Relaxed structures from a DFT study of an adlayer of MeCp on Hf/N-terminated HfN(100)

They can include metastable forms and reference structures, such as a clean host or a free molecule. Learned potentials proposed many of the starting structures, and made any amorphous part.

A slab (C18H21Hf40N40), relaxed in rev-vdW-DF2 with the first 40 atoms held:
119
Lattice="10.1277 0 0 0 10.1277 0 0 0 27.5" pbc="T T F"
N 0.01 0 6
Hf 5.074 0 6
N 3.048 1.013 6
Hf 8.112 1.013 6
Hf 1.023 2.026 6
N 6.087 2.026 6
Hf 4.061 3.038 6
N 9.125 3.038 6
N 2.035 4.051 6
Hf 7.099 4.051 6
Hf 0.01 5.064 6
N 5.074 5.064 6
Hf 3.048 6.077 6
N 8.112 6.077 6
N 1.023 7.089 6
Hf 6.087 7.089 6
N 4.061 8.102 6
Hf 9.125 8.102 6
Hf 2.035 9.115 6
N 7.099 9.115 6
Hf 0.01 0 8.265
N 5.074 0 8.265
Hf 3.048 1.013 8.265
N 8.112 1.013 8.265
N 1.023 2.026 8.265
Hf 6.087 2.026 8.265
N 4.061 3.038 8.265
Hf 9.125 3.038 8.265
Hf 2.035 4.051 8.265
N 7.099 4.051 8.265
N 0.01 5.064 8.265
Hf 5.074 5.064 8.265
N 3.048 6.077 8.265
Hf 8.112 6.077 8.265
Hf 1.023 7.089 8.265
N 6.087 7.089 8.265
Hf 4.061 8.102 8.265
N 9.125 8.102 8.265
N 2.035 9.115 8.265
Hf 7.099 9.115 8.265
Hf 5.078 0.011 10.509
Hf 8.105 1.007 10.515
Hf 1.03 2.028 10.47
Hf 4.076 3.044 10.542
Hf 7.097 4.053 10.528
Hf 0.001 5.074 10.535
Hf 3.061 6.059 10.543
Hf 6.105 7.084 10.523
Hf 9.108 8.097 10.536
Hf 2.032 9.117 10.516
N 0.007 0.001 10.579
N 3.05 1.014 10.58
N 6.091 2.027 10.606
N 9.124 3.037 10.593
N 2.036 4.045 10.578
N 5.085 5.064 10.596
N 8.11 6.073 10.589
N 1.024 7.089 10.567
N 4.067 8.104 10.572
N 7.093 9.118 10.581
N 1.019 2.017 12.617
Hf 1.026 7.087 12.714
N 6.076 7.136 12.735
Hf 4.058 8.113 12.707
Hf 0.029 0.029 12.761
Hf 3.021 1.027 12.784
N 8.132 1.018 12.75
Hf 6.084 1.996 12.827
N 4.082 3.032 12.849
Hf 9.16 3.03 12.765
Hf 2.037 4.03 12.756
N 7.128 4.017 12.785
N 0.009 5.067 12.842
Hf 5.1 5.055 12.819
Hf 8.104 6.062 12.843
N 9.123 8.114 12.846
N 2.037 9.103 12.794
Hf 7.087 9.142 12.813
N 5.034 10.124 12.751
N 3.061 6.079 12.881
H 5.137 6.226 15.087
C 2.153 1.314 15.248
H 7.118 1.939 15.183
C 6.048 5.636 15.246
C 7.392 6.199 15.24
H 7.599 7.267 15.155
H 7.953 9.505 15.172
C 6.478 1.064 15.343
C 1.813 2.698 15.279
C 0.402 2.795 15.347
C 6.899 9.805 15.257
C 0.945 0.55 15.353
H 3.152 0.904 15.425
C 10 1.479 15.39
H 2.53 3.52 15.4
H 1.728 8.659 15.441
H 9.949 3.704 15.473
H 10.071 8.734 15.451
H 8.966 1.228 15.612
H 0.172 5.873 15.721
C 0.862 9.239 15.796
C 6.103 4.452 15.999
C 5.954 9.05 16.011
C 5.314 1.094 16.136
C 8.205 5.362 16.053
H 5.253 3.81 16.21
H 6.016 7.989 16.233
H 4.763 1.986 16.425
C 7.427 4.261 16.458
C 9.571 5.744 16.544
C 4.983 9.91 16.544
H 0.858 9.178 16.898
H 7.775 3.428 17.07
H 9.525 6.705 17.082
H 9.981 4.997 17.238
H 3.505 8.518 17.302
H 3.084 0.105 17.544
C 3.917 9.515 17.523
H 4.329 9.471 18.545

A slab (C18H21Hf40N40), relaxed in rev-vdW-DF2 with the first 40 atoms held:
119
Lattice="10.1277 0 0 0 10.1277 0 0 0 27.5" pbc="T T F"
N 0.01 0 6
Hf 5.074 0 6
N 3.048 1.013 6
Hf 8.112 1.013 6
Hf 1.023 2.026 6
N 6.087 2.026 6
Hf 4.061 3.038 6
N 9.125 3.038 6
N 2.035 4.051 6
Hf 7.099 4.051 6
Hf 0.01 5.064 6
N 5.074 5.064 6
Hf 3.048 6.077 6
N 8.112 6.077 6
N 1.023 7.089 6
Hf 6.087 7.089 6
N 4.061 8.102 6
Hf 9.125 8.102 6
Hf 2.035 9.115 6
N 7.099 9.115 6
Hf 0.01 0 8.265
N 5.074 0 8.265
Hf 3.048 1.013 8.265
N 8.112 1.013 8.265
N 1.023 2.026 8.265
Hf 6.087 2.026 8.265
N 4.061 3.038 8.265
Hf 9.125 3.038 8.265
Hf 2.035 4.051 8.265
N 7.099 4.051 8.265
N 0.01 5.064 8.265
Hf 5.074 5.064 8.265
N 3.048 6.077 8.265
Hf 8.112 6.077 8.265
Hf 1.023 7.089 8.265
N 6.087 7.089 8.265
Hf 4.061 8.102 8.265
N 9.125 8.102 8.265
N 2.035 9.115 8.265
Hf 7.099 9.115 8.265
Hf 8.11 1 10.526
Hf 1.014 2.026 10.478
Hf 4.064 3.032 10.535
Hf 7.114 4.061 10.539
Hf 10.122 5.073 10.535
Hf 3.045 6.083 10.492
Hf 6.097 7.095 10.525
Hf 9.127 8.095 10.526
Hf 2.033 9.111 10.518
Hf 5.075 10.113 10.545
N 3.041 1.009 10.574
N 6.092 2.024 10.572
N 9.124 3.034 10.579
N 2.032 4.054 10.587
N 5.074 5.068 10.579
N 8.112 6.082 10.593
N 1.027 7.089 10.599
N 4.059 8.098 10.584
N 7.106 9.109 10.59
N 0.007 10.124 10.587
N 1.014 2.027 12.64
Hf 3.025 1.033 12.74
Hf 6.084 2.022 12.72
Hf 5.047 5.063 12.73
N 3.058 6.053 12.688
N 6.061 7.079 12.748
Hf 0.019 0.024 12.802
N 8.098 0.999 12.777
Hf 9.155 3.032 12.776
Hf 2.029 4.039 12.758
N 0.013 5.076 12.835
Hf 1.053 7.076 12.814
Hf 4.041 8.09 12.802
N 9.169 8.115 12.78
N 2.024 9.133 12.761
Hf 7.112 9.087 12.802
N 4.058 3.039 12.86
N 7.099 4.049 12.861
Hf 8.128 6.084 12.852
N 5.07 10.113 12.878
H 6.984 5.862 15.059
H 6.31 8.466 15.069
C 7.703 6.673 15.247
C 0.193 0.681 15.286
H 7.42 1.199 15.252
C 2.023 7.181 15.284
C 3.324 7.8 15.251
H 3.512 8.873 15.344
C 1.558 1.109 15.363
C 9.496 1.862 15.363
C 1.584 2.513 15.419
C 0.237 2.975 15.393
H 1.071 7.716 15.389
C 7.29 8.067 15.363
H 2.413 0.444 15.512
H 7.636 2.956 15.547
H 10.027 4 15.531
H 9.967 9.802 15.528
H 2.472 3.121 15.55
H 4.485 3.571 15.615
C 4.265 6.799 15.597
C 2.214 5.826 15.653
C 8.046 1.953 15.758
C 3.6 5.578 15.831
H 5.316 6.962 15.806
H 1.409 5.135 15.88
C 8.757 6.5 16.195
C 8.094 8.663 16.342
C 4.303 4.359 16.372
H 9.251 5.557 16.425
H 8.005 9.685 16.699
H 7.934 1.788 16.844
H 5.285 4.648 16.777
C 9.019 7.712 16.845
H 3.735 3.89 17.19
H 0.658 8.713 17.625
C 10.035 7.959 17.919
H 0.452 7.038 18.169
H 9.555 8.331 18.839

A slab (C18H21Hf40N40), relaxed in rev-vdW-DF2 with the first 40 atoms held:
119
Lattice="10.1277 0 0 0 10.1277 0 0 0 27.5" pbc="T T F"
N 0.01 0 6
Hf 5.074 0 6
N 3.048 1.013 6
Hf 8.112 1.013 6
Hf 1.023 2.026 6
N 6.087 2.026 6
Hf 4.061 3.038 6
N 9.125 3.038 6
N 2.035 4.051 6
Hf 7.099 4.051 6
Hf 0.01 5.064 6
N 5.074 5.064 6
Hf 3.048 6.077 6
N 8.112 6.077 6
N 1.023 7.089 6
Hf 6.087 7.089 6
N 4.061 8.102 6
Hf 9.125 8.102 6
Hf 2.035 9.115 6
N 7.099 9.115 6
Hf 0.01 0 8.265
N 5.074 0 8.265
Hf 3.048 1.013 8.265
N 8.112 1.013 8.265
N 1.023 2.026 8.265
Hf 6.087 2.026 8.265
N 4.061 3.038 8.265
Hf 9.125 3.038 8.265
Hf 2.035 4.051 8.265
N 7.099 4.051 8.265
N 0.01 5.064 8.265
Hf 5.074 5.064 8.265
N 3.048 6.077 8.265
Hf 8.112 6.077 8.265
Hf 1.023 7.089 8.265
N 6.087 7.089 8.265
Hf 4.061 8.102 8.265
N 9.125 8.102 8.265
N 2.035 9.115 8.265
Hf 7.099 9.115 8.265
Hf 8.109 0.991 10.529
Hf 1.002 2.034 10.535
Hf 4.06 3.037 10.518
Hf 7.107 4.059 10.52
Hf 0 5.066 10.518
Hf 3.057 6.077 10.473
Hf 6.115 7.116 10.539
Hf 9.092 8.113 10.544
Hf 2.027 9.116 10.533
Hf 5.108 10.1 10.518
N 3.057 1.01 10.569
N 6.088 2.027 10.565
N 9.115 3.037 10.585
N 2.03 4.056 10.566
N 5.081 5.071 10.6
N 8.115 6.076 10.601
N 1.015 7.089 10.585
N 4.062 8.097 10.57
N 7.103 9.116 10.639
N 0.007 10.126 10.552
N 3.046 6.068 12.633
Hf 0.002 0.002 12.724
Hf 3.04 1.021 12.698
N 8.121 1.026 12.745
Hf 6.094 2.013 12.704
Hf 2.054 4.072 12.749
N 0.027 5.072 12.743
Hf 4.061 8.086 12.733
N 5.067 -0.001 12.763
N 4.068 3.028 12.808
Hf 9.118 3.073 12.812
N 7.066 4.044 12.78
Hf 5.04 5.062 12.779
Hf 8.106 6.063 12.811
Hf 1.069 7.079 12.75
N 6.092 7.092 12.808
N 9.135 8.092 12.806
N 2.042 9.12 12.847
N 1.026 2.038 12.854
Hf 7.086 9.14 13.296
H 9.803 1.066 14.967
H 9.329 5.885 14.989
H 10.091 3.335 15.081
H 0.198 9.456 15.132
H 6.926 1.491 15.344
C 9.083 3.683 15.339
C 8.674 5.076 15.332
C 3.468 6.941 15.324
C 6.994 0.404 15.382
C 1.952 5.228 15.444
C 4.19 5.709 15.362
C 2.087 6.646 15.358
H 3.886 7.946 15.424
C 8.213 9.773 15.435
C 9.631 0.114 15.503
H 2.794 2.522 15.538
C 3.242 4.649 15.477
H 5.264 5.578 15.534
H 1.289 7.371 15.549
C 5.912 9.635 15.55
H 4.861 9.917 15.548
H 4.537 2.912 15.571
C 7.842 8.414 15.601
H 1.032 4.714 15.7
H 8.543 7.596 15.724
C 6.432 8.332 15.668
H 5.859 7.426 15.787
C 3.544 3.242 15.912
C 7.652 5.213 16.292
C 8.315 3.05 16.352
H 9.965 0.309 16.538
H 7.162 6.136 16.587
H 8.441 2.031 16.706
C 7.409 3.965 16.904
H 3.533 3.176 17.013
H 6.06 2.666 17.989
C 6.442 3.698 18.02
H 5.579 4.38 17.979
H 6.917 3.836 19.006

A slab (C18H21Hf40N40), relaxed in rev-vdW-DF2 with the first 40 atoms held:
119
Lattice="10.1277 0 0 0 10.1277 0 0 0 27.5" pbc="T T F"
N 0.01 0 6
Hf 5.074 0 6
N 3.048 1.013 6
Hf 8.112 1.013 6
Hf 1.023 2.026 6
N 6.087 2.026 6
Hf 4.061 3.038 6
N 9.125 3.038 6
N 2.035 4.051 6
Hf 7.099 4.051 6
Hf 0.01 5.064 6
N 5.074 5.064 6
Hf 3.048 6.077 6
N 8.112 6.077 6
N 1.023 7.089 6
Hf 6.087 7.089 6
N 4.061 8.102 6
Hf 9.125 8.102 6
Hf 2.035 9.115 6
N 7.099 9.115 6
Hf 0.01 0 8.265
N 5.074 0 8.265
Hf 3.048 1.013 8.265
N 8.112 1.013 8.265
N 1.023 2.026 8.265
Hf 6.087 2.026 8.265
N 4.061 3.038 8.265
Hf 9.125 3.038 8.265
Hf 2.035 4.051 8.265
N 7.099 4.051 8.265
N 0.01 5.064 8.265
Hf 5.074 5.064 8.265
N 3.048 6.077 8.265
Hf 8.112 6.077 8.265
Hf 1.023 7.089 8.265
N 6.087 7.089 8.265
Hf 4.061 8.102 8.265
N 9.125 8.102 8.265
N 2.035 9.115 8.265
Hf 7.099 9.115 8.265
Hf 8.11 0.991 10.529
Hf 1.003 2.034 10.536
Hf 4.061 3.038 10.518
Hf 7.107 4.059 10.52
Hf 0.001 5.065 10.519
Hf 3.059 6.075 10.474
Hf 6.116 7.115 10.539
Hf 9.093 8.113 10.544
Hf 2.028 9.116 10.534
Hf 5.109 10.1 10.518
N 3.057 1.01 10.569
N 6.088 2.027 10.565
N 9.116 3.036 10.585
N 2.031 4.055 10.567
N 5.082 5.071 10.6
N 8.116 6.075 10.601
N 1.015 7.088 10.584
N 4.063 8.097 10.57
N 7.103 9.115 10.639
N 0.007 10.126 10.552
N 3.049 6.067 12.634
Hf 0.004 0.002 12.725
Hf 3.041 1.02 12.698
N 8.122 1.025 12.745
Hf 6.095 2.013 12.703
N 0.029 5.071 12.744
Hf 1.07 7.079 12.747
Hf 4.063 8.086 12.732
N 5.068 0 12.764
N 4.069 3.027 12.803
Hf 9.118 3.072 12.813
N 7.066 4.044 12.781
Hf 2.054 4.072 12.752
Hf 5.041 5.062 12.782
Hf 8.108 6.063 12.812
N 6.094 7.091 12.807
N 9.136 8.091 12.805
N 1.027 2.038 12.854
N 2.043 9.118 12.85
Hf 7.088 9.14 13.294
H 9.81 1.066 14.963
H 9.352 5.876 14.991
H 10.086 3.319 15.078
H 0.206 9.456 15.142
H 6.928 1.487 15.348
C 9.083 3.678 15.342
C 8.69 5.075 15.338
C 3.48 6.91 15.331
C 6.998 0.4 15.382
C 1.988 5.174 15.44
C 4.22 5.687 15.359
C 2.104 6.594 15.366
H 3.884 7.92 15.431
C 8.219 9.773 15.433
C 9.636 0.116 15.504
H 2.881 2.478 15.517
C 3.287 4.613 15.473
H 5.295 5.569 15.535
C 5.918 9.627 15.549
H 4.867 9.906 15.549
H 4.617 2.904 15.574
H 1.294 7.308 15.553
C 7.853 8.412 15.596
H 1.077 4.646 15.701
H 8.558 7.597 15.715
C 6.443 8.325 15.665
H 5.873 7.417 15.782
C 3.612 3.212 15.904
C 7.675 5.223 16.306
C 8.314 3.052 16.359
H 9.965 0.32 16.539
H 7.195 6.149 16.602
H 8.431 2.032 16.712
C 7.423 3.977 16.919
H 3.59 3.139 17.004
C 6.463 3.725 18.044
H 5.58 4.378 17.977
H 6.113 2.682 18.053
H 6.932 3.917 19.023

A slab (C24H28Hf40N40), relaxed in rev-vdW-DF2 with the first 40 atoms held:
132
Lattice="10.1277 0 0 0 10.1277 0 0 0 27.5" pbc="T T F"
N 0.01 0 6
Hf 5.074 0 6
N 3.048 1.013 6
Hf 8.112 1.013 6
Hf 1.023 2.026 6
N 6.087 2.026 6
Hf 4.061 3.038 6
N 9.125 3.038 6
N 2.035 4.051 6
Hf 7.099 4.051 6
Hf 0.01 5.064 6
N 5.074 5.064 6
Hf 3.048 6.077 6
N 8.112 6.077 6
N 1.023 7.089 6
Hf 6.087 7.089 6
N 4.061 8.102 6
Hf 9.125 8.102 6
Hf 2.035 9.115 6
N 7.099 9.115 6
Hf 0.01 0 8.265
N 5.074 0 8.265
Hf 3.048 1.013 8.265
N 8.112 1.013 8.265
N 1.023 2.026 8.265
Hf 6.087 2.026 8.265
N 4.061 3.038 8.265
Hf 9.125 3.038 8.265
Hf 2.035 4.051 8.265
N 7.099 4.051 8.265
N 0.01 5.064 8.265
Hf 5.074 5.064 8.265
N 3.048 6.077 8.265
Hf 8.112 6.077 8.265
Hf 1.023 7.089 8.265
N 6.087 7.089 8.265
Hf 4.061 8.102 8.265
N 9.125 8.102 8.265
N 2.035 9.115 8.265
Hf 7.099 9.115 8.265
Hf 8.095 1.018 10.515
Hf 1.022 2.038 10.463
Hf 4.079 3.034 10.521
Hf 7.114 4.064 10.526
Hf 10.121 5.089 10.53
Hf 3.044 6.081 10.502
Hf 6.106 7.1 10.539
Hf 9.114 8.087 10.541
Hf 2.042 9.108 10.512
Hf 5.073 10.125 10.515
N 0.007 0 10.603
N 3.046 1.013 10.591
N 6.088 2.029 10.586
N 9.127 3.043 10.595
N 2.034 4.054 10.596
N 5.077 5.069 10.584
N 8.11 6.081 10.605
N 1.026 7.095 10.601
N 4.063 8.099 10.587
N 7.1 9.123 10.602
N 1.017 2.017 12.605
N 8.136 1.034 12.733
Hf 5.062 5.072 12.731
N 3.062 6.039 12.726
N 2.029 9.147 12.75
Hf 0.031 0.042 12.76
Hf 3.019 1.046 12.778
Hf 6.075 2.02 12.841
N 4.083 3.044 12.812
Hf 9.166 3.033 12.785
Hf 2.024 4.027 12.788
N 7.11 4.043 12.786
N 0.009 5.095 12.804
Hf 1.062 7.085 12.812
N 6.079 7.105 12.803
Hf 4.052 8.099 12.822
Hf 7.085 9.156 12.809
N 5.032 10.12 12.766
Hf 8.132 6.078 12.94
N 9.134 8.13 12.856
H 8.016 10.092 15.05
H 6.992 2.43 15.094
H 7.218 7.135 15.084
H 1.245 8.1 15.104
H 3.797 8.933 15.144
C 6.387 1.515 15.203
C 1.986 2.816 15.178
C 0.65 3.299 15.188
C 2.105 7.445 15.244
C 3.481 7.879 15.163
C 6.986 0.194 15.323
C 1.939 1.395 15.334
C 9.912 2.185 15.339
H 2.888 3.425 15.265
H 0.321 4.333 15.263
H 6.14 4.668 15.331
C 7.793 6.23 15.334
C 0.575 1.006 15.481
H 2.793 0.774 15.621
H 8.866 2.258 15.635
H 9.741 9.131 15.564
C 7.079 5.035 15.755
C 4.256 6.886 15.83
C 2.083 6.232 15.951
H 5.322 6.941 16.026
C 5.275 1.518 16.099
H 1.185 5.699 16.241
C 0.092 9.896 16.201
H 4.644 2.381 16.31
C 3.404 5.884 16.327
C 8.886 6.359 16.285
H 9.571 7.203 16.342
C 6.235 9.593 16.253
H 6.47 8.589 16.603
C 5.166 0.273 16.731
H 0.924 9.406 16.723
C 7.756 4.451 16.808
H 9.461 0.046 16.948
H 4.787 4.423 17.151
C 8.877 5.281 17.155
H 7.48 3.525 17.315
C 3.783 4.832 17.329
H 3.055 4.008 17.366
H 3.479 9.232 17.457
C 4.175 10.021 17.791
H 0.366 4.139 18.039
H 3.579 0.763 18.105
C 9.833 4.995 18.272
H 3.808 5.277 18.339
H 0.347 5.862 18.488
H 4.689 9.626 18.682
H 9.295 4.735 19.197

A slab (C24H28Hf40N40), relaxed in rev-vdW-DF2 with the first 40 atoms held:
132
Lattice="10.1277 0 0 0 10.1277 0 0 0 27.5" pbc="T T F"
N 0.01 0 6
Hf 5.074 0 6
N 3.048 1.013 6
Hf 8.112 1.013 6
Hf 1.023 2.026 6
N 6.087 2.026 6
Hf 4.061 3.038 6
N 9.125 3.038 6
N 2.035 4.051 6
Hf 7.099 4.051 6
Hf 0.01 5.064 6
N 5.074 5.064 6
Hf 3.048 6.077 6
N 8.112 6.077 6
N 1.023 7.089 6
Hf 6.087 7.089 6
N 4.061 8.102 6
Hf 9.125 8.102 6
Hf 2.035 9.115 6
N 7.099 9.115 6
Hf 0.01 0 8.265
N 5.074 0 8.265
Hf 3.048 1.013 8.265
N 8.112 1.013 8.265
N 1.023 2.026 8.265
Hf 6.087 2.026 8.265
N 4.061 3.038 8.265
Hf 9.125 3.038 8.265
Hf 2.035 4.051 8.265
N 7.099 4.051 8.265
N 0.01 5.064 8.265
Hf 5.074 5.064 8.265
N 3.048 6.077 8.265
Hf 8.112 6.077 8.265
Hf 1.023 7.089 8.265
N 6.087 7.089 8.265
Hf 4.061 8.102 8.265
N 9.125 8.102 8.265
N 2.035 9.115 8.265
Hf 7.099 9.115 8.265
Hf 8.094 1.017 10.515
Hf 1.022 2.036 10.462
Hf 4.078 3.033 10.521
Hf 7.114 4.063 10.525
Hf 10.121 5.088 10.53
Hf 3.043 6.08 10.502
Hf 6.105 7.099 10.539
Hf 9.114 8.086 10.541
Hf 2.041 9.107 10.512
Hf 5.073 10.124 10.516
N 0.007 -0.001 10.604
N 3.045 1.012 10.591
N 6.088 2.028 10.585
N 9.127 3.042 10.594
N 2.034 4.053 10.596
N 5.076 5.068 10.584
N 8.109 6.08 10.606
N 1.025 7.094 10.6
N 4.062 8.098 10.588
N 7.1 9.122 10.601
N 1.016 2.015 12.604
N 8.135 1.031 12.734
Hf 5.061 5.069 12.73
N 3.062 6.037 12.725
Hf 0.03 0.04 12.762
Hf 3.018 1.044 12.777
Hf 6.074 2.018 12.841
N 4.081 3.042 12.813
Hf 9.165 3.031 12.784
Hf 2.024 4.025 12.787
N 7.109 4.041 12.785
N 0.008 5.093 12.804
Hf 1.06 7.082 12.812
N 6.077 7.103 12.803
Hf 4.051 8.096 12.823
N 2.028 9.145 12.75
Hf 7.084 9.155 12.807
N 5.03 10.118 12.767
Hf 8.13 6.076 12.94
N 9.133 8.128 12.857
H 6.993 2.427 15.094
H 7.217 7.135 15.089
H 1.228 8.071 15.105
H 3.773 8.921 15.143
H 8.006 10.082 15.061
C 6.384 1.514 15.201
C 1.969 2.815 15.177
C 0.629 3.289 15.187
C 2.092 7.42 15.241
C 3.466 7.864 15.164
C 6.976 0.19 15.328
C 1.932 1.394 15.333
C 9.9 2.169 15.337
H 2.866 3.431 15.268
H 0.292 4.321 15.262
H 6.127 4.673 15.329
C 7.788 6.228 15.336
C 0.57 0.995 15.478
H 2.79 0.778 15.615
H 8.853 2.234 15.633
H 9.737 9.119 15.566
C 7.069 5.034 15.753
C 4.245 6.88 15.838
C 2.077 6.21 15.953
H 5.311 6.941 16.036
C 5.266 1.526 16.09
H 1.181 5.672 16.242
C 0.096 9.882 16.199
H 4.642 2.394 16.295
C 3.398 5.872 16.335
C 8.883 6.347 16.286
H 9.571 7.188 16.345
C 6.212 9.595 16.253
H 6.44 8.59 16.606
C 5.145 0.281 16.721
H 0.933 9.391 16.71
C 7.744 4.442 16.802
H 9.473 0.03 16.955
H 4.802 4.452 17.192
C 8.869 5.266 17.151
H 7.465 3.515 17.306
C 3.78 4.827 17.343
H 3.08 3.98 17.357
H 3.482 9.216 17.465
C 4.148 10.038 17.779
H 0.359 4.117 18.024
H 3.523 0.772 18.053
C 9.826 4.97 18.265
H 3.76 5.268 18.355
H 0.339 5.835 18.49
H 4.659 9.693 18.692
H 9.286 4.7 19.187

A slab (C24H28Hf40N40), relaxed in rev-vdW-DF2 with the first 40 atoms held:
132
Lattice="10.1277 0 0 0 10.1277 0 0 0 27.5" pbc="T T F"
N 0.01 0 6
Hf 5.074 0 6
N 3.048 1.013 6
Hf 8.112 1.013 6
Hf 1.023 2.026 6
N 6.087 2.026 6
Hf 4.061 3.038 6
N 9.125 3.038 6
N 2.035 4.051 6
Hf 7.099 4.051 6
Hf 0.01 5.064 6
N 5.074 5.064 6
Hf 3.048 6.077 6
N 8.112 6.077 6
N 1.023 7.089 6
Hf 6.087 7.089 6
N 4.061 8.102 6
Hf 9.125 8.102 6
Hf 2.035 9.115 6
N 7.099 9.115 6
Hf 0.01 0 8.265
N 5.074 0 8.265
Hf 3.048 1.013 8.265
N 8.112 1.013 8.265
N 1.023 2.026 8.265
Hf 6.087 2.026 8.265
N 4.061 3.038 8.265
Hf 9.125 3.038 8.265
Hf 2.035 4.051 8.265
N 7.099 4.051 8.265
N 0.01 5.064 8.265
Hf 5.074 5.064 8.265
N 3.048 6.077 8.265
Hf 8.112 6.077 8.265
Hf 1.023 7.089 8.265
N 6.087 7.089 8.265
Hf 4.061 8.102 8.265
N 9.125 8.102 8.265
N 2.035 9.115 8.265
Hf 7.099 9.115 8.265
Hf 8.094 1.017 10.515
Hf 1.022 2.037 10.463
Hf 4.079 3.032 10.519
Hf 7.113 4.063 10.529
Hf 10.121 5.086 10.527
Hf 3.044 6.08 10.501
Hf 6.106 7.098 10.538
Hf 9.113 8.085 10.542
Hf 2.042 9.107 10.514
Hf 5.073 10.122 10.515
N 3.045 1.012 10.593
N 6.088 2.027 10.586
N 9.127 3.042 10.596
N 2.035 4.052 10.594
N 5.076 5.068 10.588
N 8.11 6.078 10.601
N 1.025 7.093 10.602
N 4.064 8.096 10.583
N 7.1 9.121 10.601
N 0.007 10.127 10.602
N 1.017 2.017 12.605
N 8.138 1.03 12.735
Hf 5.059 5.072 12.736
N 3.058 6.034 12.723
Hf 0.03 0.036 12.755
Hf 3.019 1.042 12.78
Hf 6.076 2.019 12.838
N 4.082 3.041 12.811
Hf 9.167 3.03 12.789
Hf 2.024 4.026 12.787
N 7.105 4.042 12.8
N 0.011 5.09 12.793
Hf 1.061 7.083 12.808
N 6.082 7.102 12.798
Hf 4.051 8.097 12.819
N 2.03 9.141 12.764
Hf 7.087 9.15 12.811
N 5.032 10.116 12.763
Hf 8.134 6.069 12.937
N 9.132 8.126 12.86
H 7.153 6.925 15.033
H 7.014 2.372 15.085
H 1.324 8.067 15.138
H 3.886 8.858 15.15
H 8.025 10.037 15.059
C 6.399 1.464 15.187
C 1.988 2.871 15.175
C 0.648 3.342 15.192
C 3.557 7.806 15.155
C 6.993 0.141 15.318
C 1.957 1.449 15.327
C 9.921 2.217 15.336
H 2.882 3.493 15.264
H 0.313 4.373 15.27
C 7.849 6.119 15.325
C 2.176 7.405 15.29
C 0.599 1.05 15.474
H 6.401 4.385 15.542
H 9.814 9.162 15.456
H 2.815 0.831 15.604
H 8.873 2.275 15.627
C 4.33 6.799 15.808
C 7.284 4.908 15.916
C 2.145 6.202 16.012
H 5.402 6.832 15.984
C 5.276 1.473 16.07
H 9.521 7.4 16.144
C 0.128 9.911 16.138
C 8.925 6.497 16.225
C 6.23 9.546 16.244
H 4.646 2.339 16.27
H 1.245 5.694 16.339
C 3.471 5.827 16.349
H 6.457 8.54 16.596
C 5.158 0.231 16.706
H 0.956 9.419 16.664
H 9.467 0.012 16.871
C 8.012 4.553 17.039
H 4.881 4.418 17.208
C 9.034 5.548 17.219
H 3.163 3.931 17.37
C 3.856 4.784 17.358
H 3.516 9.142 17.453
H 6.971 2.746 17.635
C 4.157 9.986 17.759
H 3.506 0.711 18.006
H 8.707 2.754 18.021
C 7.804 3.386 17.957
H 9.77 5.54 18.025
H 3.829 5.225 18.369
H 4.664 9.675 18.686
H 7.59 3.73 18.982
